Relaxed structures: AlN/GaN on Al0.25Ga0.75N(0001)

Each layer is strained to the substrate's lattice, and an alloy is one quasirandom cell.

A superlattice of the two layers (Al6Ga6N12), relaxed in r2SCAN:
24
Lattice="3.162 0 0 -1.581 2.7384 0 0 0 30.3289" pbc="T T T"
N 1.581 0.913 0.646
Al 0 1.826 1.206
N 0 1.826 3.097
Al 1.581 0.913 3.666
N 1.581 0.913 5.555
Al 0 1.826 6.125
N 0 1.826 8.014
Al 1.581 0.913 8.582
N 1.581 0.913 10.472
Al 0 1.826 11.04
N 0 1.826 12.93
Al 1.581 0.913 13.498
N 1.581 0.913 15.389
Ga 0 1.826 16.035
N 0 1.826 17.995
Ga 1.581 0.913 18.63
N 1.581 0.913 20.59
Ga 0 1.826 21.224
N 0 1.826 23.184
Ga 1.581 0.913 23.817
N 1.581 0.913 25.777
Ga 0 1.826 26.411
N 0 1.826 28.371
Ga 1.581 0.913 29.008
